Relaxed structures from a DFT study of Hf in place of Zr at the 180° domain wall on (100) in polar orthorhombic (Pca21) Hf0.5Zr0.5O2

They can include metastable forms and reference structures, such as a clean host or a free molecule. Learned potentials proposed many of the starting structures, and made any amorphous part.

The defect with the wall at one place (Hf33O128Zr31), relaxed in r2SCAN+rVV10:
192
Lattice="5.0629 5.039 0 -5.0629 5.039 0 0.1845 -0.3159 42.0486" pbc="T T T"
O -1.256 3.9 0.124
O 3.807 3.9 0.124
O -3.838 6.131 0.48
O 1.224 6.131 0.481
Hf -0.182 2.438 1.149
Hf -0.182 7.478 1.149
Zr -2.67 4.781 1.466
Zr 2.393 4.782 1.466
O -1.006 5.877 2.12
O 4.057 5.877 2.12
O 1.115 3.395 2.482
O 1.115 8.434 2.482
O -1.413 3.434 2.737
O -1.413 8.473 2.737
O -3.478 5.781 3.208
O 1.585 5.781 3.208
Hf -0.163 4.768 3.78
Hf -0.164 9.807 3.78
Zr 2.386 2.392 4.095
Zr 2.386 7.431 4.095
O -0.885 1.383 4.693
O -0.885 6.422 4.693
O 1.117 3.765 5.127
O 1.117 8.804 5.127
O -1.398 3.762 5.356
O 3.665 3.762 5.356
O -3.406 6.443 5.864
O 1.657 6.443 5.864
Hf -0.146 2.399 6.409
Hf -0.146 7.438 6.409
Zr -2.67 4.753 6.73
Zr 2.393 4.753 6.73
O -0.848 5.751 7.299
O 4.215 5.751 7.298
O 1.134 3.368 7.769
O 1.134 8.407 7.769
O -1.384 3.372 7.982
O -1.384 8.411 7.982
O -3.39 5.72 8.5
O 1.673 5.72 8.5
Hf -0.128 4.719 9.037
Hf -0.128 9.758 9.037
Zr 2.404 2.373 9.36
Zr 2.404 7.412 9.36
O -0.846 1.351 9.93
O -0.847 6.39 9.93
O 1.139 3.734 10.4
O 1.139 8.773 10.4
O -1.373 3.723 10.623
O 3.69 3.723 10.623
O -3.391 6.407 11.107
O 1.672 6.407 11.107
Hf -0.121 2.349 11.669
Hf -0.121 7.388 11.669
Zr -2.655 4.728 11.991
Zr 2.408 4.728 11.991
O -0.879 5.737 12.583
O 4.184 5.737 12.583
O 1.156 3.344 13.019
O 1.156 8.383 13.019
O -1.358 3.333 13.267
O -1.358 8.372 13.267
O -3.494 5.764 13.678
O 1.569 5.764 13.678
Hf -0.077 4.662 14.301
Hf -0.077 9.701 14.301
Zr 2.423 2.324 14.618
Zr 2.423 7.363 14.618
O -1.232 5.996 15.28
O 3.831 5.996 15.28
O -3.733 3.787 15.649
O 1.33 3.787 15.649
O -1.163 3.53 15.901
O -1.163 8.569 15.901
O 1.397 1.32 16.27
O 1.398 6.359 16.27
Zr -2.256 4.993 16.935
Zr 2.807 4.993 16.935
Hf 0.244 2.655 17.252
Hf 0.244 7.694 17.253
O -1.404 1.555 17.87
O -1.404 6.594 17.87
O -3.538 3.984 18.284
O 1.525 3.984 18.284
O -0.989 3.974 18.529
O 4.074 3.974 18.529
O 1.044 1.581 18.968
O 1.043 6.62 18.967
Zr -2.241 2.59 19.561
Zr 2.822 2.59 19.561
Hf -4.777 4.969 19.885
Hf 0.286 4.969 19.885
O -1.51 5.946 20.439
O 3.553 5.946 20.439
O -3.523 3.594 20.93
O 1.54 3.594 20.93
O -0.972 3.581 21.144
O -0.972 8.619 21.144
O 1.006 0.925 21.624
O 1.006 5.964 21.624
Zr -2.238 4.942 22.191
Zr 2.825 4.942 22.191
Hf 0.292 2.6 22.516
Hf 0.293 7.639 22.516
O -1.52 1.606 23.04
O -1.518 6.644 23.042
O -3.512 3.948 23.573
O 1.55 3.948 23.573
O -0.967 3.954 23.768
O 4.097 3.956 23.767
O 0.996 1.573 24.261
O 0.994 6.614 24.263
Zr -2.228 2.566 24.815
Zr 2.835 2.565 24.816
Hf -4.755 4.919 25.146
Hf 0.302 4.92 25.146
O -1.528 5.89 25.667
O 3.549 5.898 25.662
O 1.558 3.548 26.199
O -3.499 3.552 26.206
O -0.957 3.546 26.392
O -0.954 8.579 26.386
O 1.019 0.873 26.895
O 1.008 5.916 26.887
Hf -2.227 4.901 27.431
Zr 2.84 4.907 27.438
Hf 0.311 2.563 27.766
Hf 0.307 7.601 27.77
O -1.511 1.575 28.278
O -1.518 6.602 28.279
O -3.49 3.926 28.821
O 1.568 3.918 28.826
O -0.956 3.93 29.001
O 4.113 3.916 29.01
O 0.997 1.55 29.518
O 1.007 6.586 29.513
Zr -2.211 2.538 30.058
Zr 2.848 2.529 30.059
Hf -4.742 4.884 30.391
Hf 0.32 4.884 30.389
O -1.508 5.86 30.906
O 3.554 5.86 30.902
O -3.487 3.51 31.448
O 1.575 3.511 31.448
O -0.937 3.507 31.633
O -0.938 8.546 31.636
O 1.022 0.837 32.135
O 1.021 5.877 32.134
Zr -2.207 4.872 32.687
Zr 2.855 4.873 32.685
Hf 0.33 2.527 33.015
Hf 0.329 7.566 33.015
O -1.488 1.536 33.531
O -1.488 6.574 33.533
O -3.476 3.88 34.073
O 1.587 3.88 34.073
O -0.932 3.881 34.269
O 4.13 3.881 34.27
O 1.038 1.503 34.752
O 1.038 6.542 34.752
Zr -2.194 2.497 35.316
Zr 2.869 2.498 35.317
Hf -4.717 4.848 35.639
Hf 0.346 4.848 35.639
O -1.463 5.841 36.173
O 3.6 5.841 36.173
O -3.464 3.483 36.692
O 1.599 3.483 36.692
O -0.916 3.483 36.913
O -0.916 8.522 36.914
O 1.081 0.823 37.352
O 1.081 5.862 37.352
Zr -2.187 4.855 37.951
Zr 2.876 4.855 37.951
Hf 0.364 2.48 38.267
Hf 0.364 7.519 38.267
O -1.388 1.468 38.831
O -1.388 6.507 38.831
O -3.45 3.816 39.308
O 1.613 3.816 39.308
O -0.914 3.853 39.56
O 4.148 3.853 39.56
O 1.205 1.371 39.922
O 1.205 6.41 39.922
Zr -2.193 2.467 40.579
Zr 2.87 2.467 40.579
Hf -4.681 4.809 40.897
Hf 0.382 4.809 40.897
O -1.026 1.118 41.56
O -1.027 6.157 41.56
O 1.458 3.348 41.919
O 1.458 8.386 41.919

The defect with the wall at one place (Hf33O128Zr31), relaxed in r2SCAN+rVV10:
192
Lattice="5.0629 5.039 0 -5.0629 5.039 0 0.1845 -0.3159 42.0486" pbc="T T T"
O -1.279 3.878 0.133
O 3.784 3.879 0.132
O -3.856 6.125 0.473
O 1.207 6.125 0.473
Hf -0.182 2.448 1.155
Hf -0.182 7.487 1.155
Zr -2.674 4.802 1.461
Zr 2.389 4.802 1.46
O -1.017 5.901 2.127
O 4.046 5.901 2.127
O 1.104 3.436 2.485
O 1.104 8.474 2.486
O -1.418 3.467 2.746
O -1.418 8.506 2.746
O -3.484 5.831 3.208
O 1.579 5.831 3.208
Hf -0.177 4.825 3.781
Hf 4.886 4.825 3.781
Zr 2.373 2.447 4.097
Zr 2.373 7.486 4.097
O -0.889 1.452 4.697
O -0.888 6.491 4.697
O 1.109 3.838 5.133
O 1.109 8.878 5.135
O -1.412 3.839 5.358
O 3.651 3.839 5.358
O -3.415 6.526 5.876
O 1.647 6.527 5.877
Hf -0.154 2.493 6.409
Hf -0.156 7.532 6.409
Zr -2.678 4.837 6.732
Zr 2.386 4.838 6.734
O -0.855 5.847 7.297
O 4.209 5.847 7.299
O 1.117 3.475 7.782
O 1.117 8.514 7.784
O -1.397 3.477 7.981
O -1.397 8.516 7.98
O -3.385 5.829 8.514
O 1.68 5.83 8.518
Hf -0.144 4.851 9.034
Hf 4.918 4.85 9.036
Zr 2.391 2.493 9.365
Zr 2.389 7.541 9.366
O -0.833 1.511 9.916
O -0.824 6.553 9.912
O -3.929 3.894 10.422
O 1.127 3.879 10.413
O -1.395 3.891 10.606
O 3.672 3.883 10.601
O -3.369 6.567 11.148
O 1.686 6.578 11.148
Hf -0.131 2.527 11.656
Hf -0.136 7.566 11.659
Hf -2.659 4.865 11.994
Zr 2.4 4.872 11.988
O -0.832 0.84 12.539
O -0.842 5.876 12.533
O 1.129 3.506 13.042
O 1.133 8.551 13.036
O -1.389 3.514 13.218
O 3.68 3.51 13.225
O -3.356 5.853 13.764
O 1.693 5.861 13.769
Hf -0.133 4.883 14.28
Hf 4.935 4.884 14.28
Zr 2.404 2.531 14.611
Zr 2.404 7.572 14.611
O -0.812 1.545 15.159
O -0.814 6.582 15.161
O -3.922 3.919 15.664
O 1.139 3.92 15.664
O -1.379 3.917 15.846
O 3.684 3.916 15.846
O 1.705 1.574 16.395
O 1.706 6.615 16.397
Hf -0.119 2.564 16.906
Hf -0.119 7.603 16.907
Zr -2.648 4.906 17.238
Zr 2.415 4.906 17.237
O -0.811 0.873 17.786
O -0.812 5.912 17.787
O 1.146 3.54 18.29
O 1.146 8.579 18.291
O -1.367 3.546 18.475
O 3.695 3.546 18.476
O -3.348 5.894 19.019
O 1.714 5.894 19.019
Hf -0.114 4.919 19.533
Hf 4.949 4.919 19.533
Zr 2.42 2.567 19.863
Zr 2.419 7.606 19.863
O -0.804 1.574 20.418
O -0.805 6.612 20.418
O -3.906 3.955 20.912
O 1.157 3.955 20.912
O -1.361 3.948 21.105
O 3.702 3.949 21.105
O 1.71 1.607 21.64
O 1.709 6.646 21.64
Hf -0.103 2.6 22.162
Hf -0.102 7.639 22.162
Zr -2.636 4.943 22.487
Zr 2.427 4.942 22.487
O -0.817 0.925 23.055
O -0.817 5.964 23.055
O 1.16 3.582 23.535
O 1.16 8.621 23.535
O -1.351 3.594 23.749
O 3.712 3.594 23.748
O -3.365 5.946 24.24
O 1.698 5.946 24.24
Hf -0.098 4.969 24.793
Hf 4.964 4.969 24.793
Zr -2.634 2.591 25.116
Zr 2.429 2.591 25.116
O -0.857 1.581 25.711
O -0.857 6.62 25.71
O -3.887 3.974 26.149
O 1.175 3.974 26.149
O -1.338 3.985 26.394
O 3.725 3.985 26.394
O 1.591 1.556 26.807
O 1.591 6.595 26.807
Hf -0.058 2.655 27.424
Hf -0.058 7.694 27.424
Zr -2.621 4.993 27.741
Zr 2.442 4.993 27.741
O -1.211 1.32 28.408
O -1.211 6.359 28.408
O 1.348 3.531 28.775
O 1.348 8.57 28.775
O -1.145 3.786 29.028
O 3.918 3.786 29.028
O -3.646 5.997 29.395
O 1.417 5.997 29.395
Zr -2.239 2.324 30.056
Zr -2.239 7.363 30.056
Hf 0.262 4.663 30.374
Hf 0.262 9.702 30.374
O -1.383 5.767 30.999
O 3.68 5.767 30.999
O 1.541 3.334 31.406
O 1.541 8.373 31.406
O -0.973 3.347 31.659
O -0.973 8.386 31.659
O 1.068 0.701 32.088
O 1.068 5.739 32.087
Zr -2.225 4.73 32.684
Zr 2.838 4.73 32.684
Hf 0.305 2.347 33.004
Hf 0.305 7.386 33.004
O -1.48 6.402 33.573
O 3.583 6.401 33.573
O -3.508 3.721 34.047
O 1.555 3.72 34.047
O -0.958 3.731 34.283
O 4.105 3.731 34.283
O 1.042 1.345 34.735
O 1.042 6.384 34.734
Zr -2.222 2.373 35.318
Zr -2.222 7.412 35.318
Hf -4.748 4.719 35.634
Hf 0.315 4.719 35.633
O -1.47 5.734 36.19
O 3.593 5.734 36.19
O -3.493 3.381 36.684
O 1.57 3.381 36.684
O -0.95 3.377 36.926
O -0.95 8.416 36.926
O 1.061 0.73 37.348
O 1.061 5.769 37.347
Zr -2.211 4.769 37.952
Zr 2.852 4.769 37.952
Hf 0.338 2.388 38.265
Hf 0.338 7.427 38.265
O -1.41 1.38 38.851
O -1.41 6.419 38.851
O -3.484 3.743 39.302
O 1.579 3.743 39.302
O -0.944 3.778 39.569
O 4.119 3.778 39.569
O 1.184 1.309 39.923
O 1.184 6.348 39.923
Zr -2.226 2.411 40.587
Zr 2.836 2.411 40.587
Hf -4.719 4.765 40.891
Hf 0.343 4.766 40.891
O -1.042 1.09 41.58
O -1.042 6.129 41.58
O 1.439 3.335 41.919
O 1.439 8.374 41.919

The defect with the wall at one place (Hf33O128Zr31), relaxed in r2SCAN+rVV10:
192
Lattice="5.0629 5.039 0 -5.0629 5.039 0 0.1845 -0.3159 42.0486" pbc="T T T"
O -1.257 3.9 0.125
O 3.806 3.9 0.125
O -3.837 6.131 0.482
O 1.225 6.131 0.482
Hf -0.182 2.438 1.15
Hf -0.182 7.477 1.15
Zr -2.67 4.781 1.468
Zr 2.393 4.781 1.468
O -1.006 5.877 2.121
O 4.057 5.877 2.121
O 1.114 3.395 2.483
O 1.114 8.434 2.483
O -1.413 3.434 2.738
O -1.414 8.473 2.738
O -3.478 5.781 3.209
O 1.585 5.781 3.209
Hf -0.164 4.767 3.781
Hf -0.164 9.806 3.781
Zr 2.386 2.392 4.096
Zr 2.386 7.431 4.096
O -0.886 1.382 4.694
O -0.886 6.421 4.694
O 1.116 3.764 5.128
O 1.116 8.803 5.128
O -1.398 3.761 5.357
O 3.665 3.761 5.357
O -3.406 6.442 5.865
O 1.656 6.442 5.865
Hf -0.147 2.398 6.41
Hf -0.146 7.437 6.41
Zr -2.67 4.752 6.731
Zr 2.393 4.752 6.731
O -0.848 5.751 7.3
O 4.215 5.751 7.3
O 1.134 3.367 7.769
O 1.134 8.406 7.769
O -1.385 3.372 7.983
O -1.385 8.411 7.983
O -3.39 5.719 8.501
O 1.673 5.719 8.501
Hf -0.129 4.718 9.038
Hf -0.129 9.758 9.038
Zr 2.404 2.373 9.361
Zr 2.404 7.412 9.361
O -0.847 1.35 9.931
O -0.846 6.389 9.931
O 1.138 3.734 10.401
O 1.138 8.773 10.401
O -1.373 3.722 10.623
O 3.69 3.722 10.623
O -3.391 6.406 11.108
O 1.672 6.407 11.108
Hf -0.121 2.348 11.669
Hf -0.121 7.387 11.669
Zr -2.655 4.728 11.992
Zr 2.408 4.728 11.992
O -0.879 5.736 12.584
O 4.184 5.736 12.584
O 1.156 3.344 13.02
O 1.156 8.382 13.02
O -1.358 3.332 13.268
O -1.358 8.371 13.268
O -3.494 5.763 13.679
O 1.569 5.763 13.679
Hf -0.077 4.661 14.301
Hf -0.077 9.7 14.301
Zr 2.423 2.323 14.619
Zr 2.423 7.362 14.619
O -1.231 5.995 15.28
O 3.832 5.996 15.28
O -3.733 3.786 15.65
O 1.33 3.786 15.649
O -1.162 3.53 15.901
O -1.163 8.568 15.901
O 1.399 1.32 16.271
O 1.398 6.359 16.271
Zr -2.255 4.992 16.934
Zr 2.807 4.992 16.935
Hf 0.244 2.654 17.253
Hf 0.245 7.694 17.253
O -1.405 1.555 17.87
O -1.402 6.591 17.873
O -3.537 3.984 18.285
O 1.525 3.985 18.284
O -0.989 3.973 18.528
O 4.075 3.974 18.528
O 1.044 1.581 18.967
O 1.043 6.622 18.97
Zr -2.24 2.59 19.561
Zr 2.822 2.588 19.561
Hf -4.773 4.968 19.885
Hf 0.284 4.97 19.885
O -1.516 5.941 20.444
O 3.562 5.95 20.44
O -3.517 3.599 20.933
O 1.539 3.595 20.926
O -0.975 3.587 21.147
O -0.971 8.62 21.14
O 1.02 0.924 21.627
O 1.009 5.967 21.619
Hf -2.242 4.937 22.181
Zr 2.824 4.943 22.188
Hf 0.292 2.6 22.509
Hf 0.288 7.637 22.515
O -1.52 1.606 23.035
O -1.526 6.634 23.036
O -3.511 3.959 23.562
O 1.547 3.95 23.567
O -0.975 3.965 23.752
O 4.093 3.951 23.761
O 0.984 1.581 24.262
O 0.993 6.618 24.257
Zr -2.229 2.571 24.807
Zr 2.83 2.563 24.807
Hf -4.762 4.92 25.139
Hf 0.301 4.92 25.137
O -1.526 5.895 25.657
O 3.536 5.896 25.653
O -3.507 3.547 26.195
O 1.556 3.547 26.196
O -0.956 3.541 26.379
O -0.957 8.58 26.382
O 1 0.873 26.887
O 0.999 5.912 26.885
Zr -2.226 4.907 27.434
Zr 2.836 4.908 27.433
Hf 0.309 2.565 27.764
Hf 0.308 7.604 27.764
O -1.516 1.577 28.274
O -1.516 6.615 28.276
O -3.495 3.916 28.825
O 1.568 3.917 28.826
O -0.95 3.921 29.008
O 4.112 3.921 29.009
O 1.004 1.544 29.511
O 1.005 6.582 29.51
Zr -2.214 2.533 30.059
Zr 2.849 2.534 30.06
Hf -4.742 4.883 30.39
Hf 0.321 4.883 30.39
O -1.508 5.86 30.903
O 3.555 5.86 30.903
O -3.488 3.51 31.449
O 1.575 3.51 31.449
O -0.938 3.507 31.636
O -0.938 8.546 31.637
O 1.022 0.838 32.135
O 1.022 5.877 32.135
Zr -2.207 4.873 32.686
Zr 2.856 4.873 32.687
Hf 0.33 2.528 33.017
Hf 0.33 7.566 33.017
O -1.488 1.535 33.533
O -1.488 6.574 33.533
O -3.475 3.88 34.074
O 1.588 3.88 34.074
O -0.932 3.88 34.271
O 4.131 3.88 34.271
O 1.039 1.503 34.753
O 1.039 6.542 34.753
Zr -2.194 2.497 35.318
Zr 2.869 2.497 35.318
Hf -4.716 4.848 35.64
Hf 0.347 4.848 35.64
O -1.462 5.841 36.175
O 3.6 5.841 36.174
O -3.464 3.483 36.693
O 1.599 3.483 36.693
O -0.915 3.483 36.915
O -0.916 8.522 36.915
O 1.082 0.823 37.353
O 1.082 5.862 37.353
Zr -2.186 4.855 37.952
Zr 2.877 4.855 37.952
Hf 0.364 2.48 38.268
Hf 0.364 7.519 38.268
O -1.387 1.468 38.833
O -1.387 6.507 38.833
O -3.449 3.815 39.309
O 1.614 3.815 39.309
O -0.914 3.853 39.561
O 4.149 3.853 39.561
O 1.206 1.371 39.923
O 1.205 6.41 39.923
Zr -2.193 2.467 40.58
Zr 2.87 2.467 40.58
Hf -4.681 4.81 40.898
Hf 0.382 4.81 40.898
O -1.025 1.118 41.561
O -1.026 6.157 41.561
O 1.458 3.348 41.92
O 1.457 8.387 41.92

The defect with the wall at one place (Hf33O128Zr31), relaxed in r2SCAN+rVV10:
192
Lattice="5.0629 5.039 0 -5.0629 5.039 0 0.1845 -0.3159 42.0486" pbc="T T T"
O -1.264 3.893 0.127
O 3.799 3.893 0.127
O -3.842 6.139 0.469
O 1.22 6.139 0.469
Hf -0.168 2.462 1.154
Hf -0.168 7.501 1.154
Zr -2.66 4.816 1.46
Zr 2.403 4.816 1.46
O -1.004 5.915 2.122
O 4.059 5.915 2.122
O 1.117 3.449 2.481
O 1.118 8.488 2.481
O -1.404 3.481 2.741
O -1.404 8.52 2.741
O -3.472 5.845 3.201
O 1.591 5.845 3.201
Hf -0.163 4.838 3.779
Hf 4.9 4.838 3.779
Zr 2.386 2.46 4.095
Zr 2.386 7.499 4.095
O -0.876 1.465 4.692
O -0.876 6.503 4.692
O 1.123 3.852 5.127
O 1.123 8.89 5.127
O -1.398 3.851 5.354
O 3.665 3.851 5.354
O -3.405 6.538 5.868
O 1.658 6.538 5.868
Hf -0.141 2.507 6.407
Hf -0.141 7.546 6.407
Zr -2.663 4.853 6.73
Zr 2.4 4.853 6.73
O -0.844 0.825 7.294
O -0.845 5.864 7.295
O 1.133 3.49 7.772
O 1.133 8.529 7.772
O -1.382 3.493 7.978
O -1.382 8.532 7.979
O -3.375 5.846 8.506
O 1.688 5.846 8.506
Hf -0.13 4.865 9.033
Hf 4.932 4.865 9.033
Zr 2.405 2.51 9.362
Zr 2.405 7.549 9.362
O -0.826 1.515 9.919
O -0.825 6.554 9.919
O -3.919 3.897 10.404
O 1.144 3.897 10.403
O -1.374 3.892 10.606
O 3.689 3.892 10.606
O -3.371 6.586 11.134
O 1.691 6.587 11.134
Hf -0.117 2.545 11.664
Hf -0.117 7.584 11.664
Zr -2.649 4.888 11.988
Zr 2.414 4.888 11.988
O -0.832 0.87 12.554
O -0.832 5.91 12.555
O 1.148 3.526 13.031
O 1.148 8.565 13.031
O -1.364 3.538 13.248
O 3.699 3.538 13.248
O -3.379 5.891 13.738
O 1.684 5.892 13.738
Hf -0.112 4.913 14.295
Hf 4.951 4.913 14.295
Zr 2.416 2.535 14.619
Zr 2.416 7.574 14.619
O -0.869 1.525 15.21
O -0.87 6.564 15.211
O -3.9 3.919 15.65
O 1.163 3.918 15.648
O -1.351 3.928 15.894
O 3.712 3.928 15.893
O 1.58 1.5 16.307
O 1.578 6.538 16.307
Hf -0.069 2.599 16.927
Hf -0.07 7.639 16.927
Zr -2.633 4.937 17.246
Zr 2.43 4.937 17.246
O -1.225 1.265 17.907
O -1.221 6.301 17.911
O 1.336 3.475 18.276
O 1.337 8.513 18.278
O -1.157 3.73 18.526
O 3.906 3.731 18.527
O -3.662 5.942 18.893
O 1.404 5.941 18.897
Zr -2.249 2.268 19.559
Zr -2.251 7.306 19.56
Hf 0.246 4.608 19.878
Hf 0.253 9.646 19.879
O -1.41 5.699 20.502
O 3.672 5.71 20.497
O 1.528 3.279 20.906
O 1.537 8.323 20.914
O -0.984 8.325 21.149
O -0.987 3.292 21.156
O -4.003 5.679 21.597
O 1.049 5.685 21.588
Hf -2.239 4.665 22.177
Zr 2.824 4.671 22.182
Hf 0.289 2.291 22.503
Hf 0.285 7.331 22.509
O -1.516 6.345 23.06
O 3.554 6.354 23.06
O -3.519 3.679 23.545
O 1.538 3.671 23.549
O -0.978 3.691 23.755
O -0.972 8.716 23.763
O 1.004 6.343 24.246
O 0.996 1.307 24.252
Zr -2.237 2.324 24.808
Zr -2.241 7.355 24.808
Hf 0.29 4.662 25.132
Hf 0.29 9.702 25.134
O -1.522 5.656 25.662
O 3.54 5.657 25.658
O 1.548 3.315 26.192
O 1.549 8.354 26.191
O -0.968 3.307 26.383
O -0.969 8.347 26.386
O -4.07 5.688 26.882
O 0.991 5.689 26.88
Zr -2.232 4.695 27.433
Zr 2.83 4.696 27.431
Hf 0.302 2.343 27.763
Hf 0.301 7.382 27.763
O -1.526 6.407 28.28
O 3.537 6.407 28.279
O -3.508 3.716 28.821
O 1.555 3.716 28.822
O -0.958 3.721 29.008
O -0.958 8.76 29.009
O 1.001 1.35 29.51
O 1.001 6.388 29.51
Zr -2.227 2.355 30.059
Zr -2.227 7.394 30.059
Hf -4.755 4.698 30.39
Hf 0.308 4.698 30.39
O -1.514 5.689 30.904
O 3.549 5.689 30.903
O 1.566 3.346 31.45
O 1.567 8.385 31.449
O -0.952 3.344 31.639
O -0.952 8.383 31.639
O 1.008 0.682 32.134
O 1.008 5.721 32.134
Zr -2.216 4.73 32.686
Zr 2.847 4.73 32.686
Hf 0.321 2.378 33.016
Hf 0.321 7.417 33.016
O -1.503 1.398 33.535
O -1.503 6.436 33.536
O -3.49 3.751 34.072
O 1.572 3.751 34.072
O -0.942 3.752 34.272
O 4.121 3.752 34.272
O 1.032 1.38 34.753
O 1.032 6.419 34.753
Zr -2.21 2.389 35.317
Zr -2.21 7.428 35.317
Hf -4.732 4.735 35.641
Hf 0.331 4.734 35.641
O -1.47 5.742 36.176
O 3.593 5.742 36.176
O -3.475 3.39 36.693
O 1.588 3.39 36.693
O -0.932 3.39 36.918
O -0.932 8.429 36.918
O 1.065 0.737 37.354
O 1.065 5.776 37.354
Zr -2.196 4.781 37.952
Zr 2.867 4.781 37.952
Hf 0.354 2.404 38.268
Hf 0.353 7.443 38.268
O -1.402 1.397 38.843
O -1.402 6.436 38.843
O -3.468 3.761 39.305
O 1.595 3.761 39.305
O -0.927 3.792 39.564
O 4.136 3.792 39.564
O 1.195 1.327 39.923
O 1.195 6.366 39.923
Zr -2.213 2.426 40.587
Zr 2.85 2.426 40.587
Hf -4.705 4.78 40.893
Hf 0.359 4.78 40.893
O -1.03 1.103 41.575
O -1.03 6.143 41.575
O 1.454 3.349 41.918
O 1.454 8.388 41.918

The defect with the wall at one place (Hf33O128Zr31), relaxed in r2SCAN+rVV10:
192
Lattice="5.0629 5.039 0 -5.0629 5.039 0 0.1845 -0.3159 42.0486" pbc="T T T"
O -1.267 3.898 0.125
O 3.796 3.898 0.125
O -3.847 6.128 0.484
O 1.216 6.128 0.484
Hf -0.192 2.436 1.149
Hf -0.192 7.475 1.149
Zr -2.68 4.778 1.467
Zr 2.383 4.778 1.467
O -1.015 5.874 2.121
O 4.048 5.874 2.121
O 1.104 3.392 2.484
O 1.104 8.431 2.484
O -1.424 3.43 2.736
O -1.424 8.469 2.736
O -3.486 5.777 3.212
O 1.577 5.777 3.212
Hf -0.174 4.765 3.779
Hf -0.174 9.804 3.779
Zr 2.376 2.389 4.095
Zr 2.376 7.428 4.095
O -0.893 1.382 4.692
O -0.893 6.421 4.692
O 1.105 3.762 5.13
O 1.105 8.801 5.13
O -1.409 3.761 5.353
O 3.653 3.761 5.353
O -3.412 6.442 5.87
O 1.651 6.442 5.87
Hf -0.157 2.397 6.407
Hf -0.157 7.435 6.407
Zr -2.68 4.747 6.729
Zr 2.383 4.747 6.729
O -0.85 5.742 7.293
O 4.213 5.742 7.293
O 1.122 3.364 7.774
O 1.122 8.403 7.774
O -1.398 3.365 7.974
O -1.398 8.404 7.974
O -3.388 5.711 8.511
O 1.675 5.711 8.511
Hf -0.14 4.716 9.032
Hf -0.14 9.755 9.031
Zr 2.397 2.371 9.361
Zr 2.397 7.41 9.361
O -0.835 1.364 9.913
O -0.835 6.403 9.914
O 1.129 3.736 10.408
O 1.128 8.775 10.408
O -1.385 3.732 10.601
O 3.678 3.732 10.601
O -3.37 6.421 11.139
O 1.693 6.421 11.139
Hf -0.131 2.36 11.659
Hf -0.131 7.399 11.659
Zr -2.66 4.712 11.989
Zr 2.403 4.712 11.989
O -0.823 5.706 12.543
O 4.24 5.705 12.542
O 1.142 3.324 13.034
O 1.142 8.363 13.034
O -1.376 3.33 13.231
O -1.376 8.369 13.23
O -3.37 5.673 13.763
O 1.693 5.673 13.763
Hf -0.118 4.678 14.289
Hf -0.118 9.716 14.289
Zr 2.413 2.335 14.614
Zr 2.413 7.374 14.614
O -0.831 1.314 15.179
O -0.831 6.353 15.18
O 1.147 3.696 15.658
O 1.147 8.736 15.659
O -1.364 3.684 15.874
O 3.699 3.684 15.873
O -3.377 6.37 16.364
O 1.685 6.37 16.365
Hf -0.111 2.308 16.92
Hf -0.111 7.348 16.92
Zr -2.646 4.688 17.244
Zr 2.417 4.687 17.244
O -0.869 5.697 17.838
O 4.195 5.695 17.835
O 1.164 3.303 18.274
O 1.165 8.342 18.276
O -1.349 3.292 18.518
O -1.349 8.33 18.519
O -3.485 5.724 18.932
O 1.581 5.723 18.933
Hf -0.068 4.621 19.551
Hf -0.068 9.66 19.551
Zr 2.432 2.281 19.872
Zr 2.432 7.326 19.871
O -1.23 5.947 20.538
O 3.843 5.959 20.531
O 1.339 3.744 20.899
O -3.715 3.758 20.905
O -1.151 8.529 21.148
O -1.156 3.491 21.153
O 1.416 1.279 21.534
O 1.403 6.323 21.519
Hf -2.244 4.949 22.175
Zr 2.816 4.956 22.18
Hf 0.253 2.616 22.498
Hf 0.25 7.657 22.504
O -1.399 1.518 23.118
O -1.402 6.549 23.118
O -3.526 3.964 23.524
O 1.53 3.954 23.53
O -0.987 3.948 23.764
O 4.081 3.937 23.773
O 1.038 1.558 24.226
O 1.048 6.594 24.217
Zr -2.232 2.56 24.803
Zr 2.827 2.552 24.803
Hf -4.771 4.936 25.129
Hf 0.292 4.935 25.126
O -1.505 5.911 25.686
O 3.557 5.912 25.683
O -3.517 3.56 26.174
O 1.546 3.561 26.175
O -0.965 3.546 26.384
O -0.966 8.586 26.388
O 1.011 0.889 26.871
O 1.009 5.929 26.868
Zr -2.232 4.908 27.434
Zr 2.83 4.908 27.433
Hf 0.299 2.566 27.758
Hf 0.298 7.605 27.758
O -1.514 1.572 28.284
O -1.514 6.61 28.285
O -3.507 3.913 28.817
O 1.556 3.913 28.817
O -0.961 3.92 29.012
O 4.101 3.92 29.013
O 1.002 1.539 29.505
O 1.003 6.577 29.505
Zr -2.223 2.531 30.057
Zr 2.84 2.532 30.058
Hf -4.751 4.884 30.388
Hf 0.312 4.884 30.388
O -1.513 5.862 30.907
O 3.549 5.862 30.907
O -3.498 3.512 31.446
O 1.565 3.512 31.446
O -0.948 3.507 31.638
O -0.948 8.546 31.639
O 1.016 0.84 32.133
O 1.016 5.879 32.133
Zr -2.217 4.873 32.685
Zr 2.846 4.873 32.686
Hf 0.32 2.527 33.015
Hf 0.32 7.566 33.015
O -1.495 1.533 33.535
O -1.495 6.572 33.535
O -3.485 3.879 34.073
O 1.578 3.879 34.073
O -0.942 3.88 34.272
O 4.121 3.88 34.273
O 1.03 1.502 34.753
O 1.031 6.54 34.753
Zr -2.203 2.496 35.316
Zr 2.86 2.496 35.316
Hf -4.726 4.847 35.639
Hf 0.337 4.847 35.639
O -1.471 5.841 36.176
O 3.592 5.841 36.176
O -3.473 3.483 36.693
O 1.59 3.483 36.693
O -0.925 3.482 36.916
O -0.925 8.521 36.916
O 1.073 0.823 37.354
O 1.073 5.862 37.353
Zr -2.195 4.854 37.951
Zr 2.867 4.854 37.951
Hf 0.355 2.479 38.267
Hf 0.355 7.518 38.267
O -1.396 1.467 38.834
O -1.396 6.506 38.834
O -3.458 3.814 39.31
O 1.605 3.814 39.31
O -0.923 3.852 39.562
O 4.14 3.852 39.562
O 1.196 1.37 39.924
O 1.196 6.409 39.924
Zr -2.202 2.466 40.579
Zr 2.861 2.466 40.579
Hf -4.69 4.808 40.897
Hf 0.373 4.808 40.897
O -1.035 1.116 41.562
O -1.035 6.155 41.562
O 1.447 3.345 41.921
O 1.447 8.384 41.921
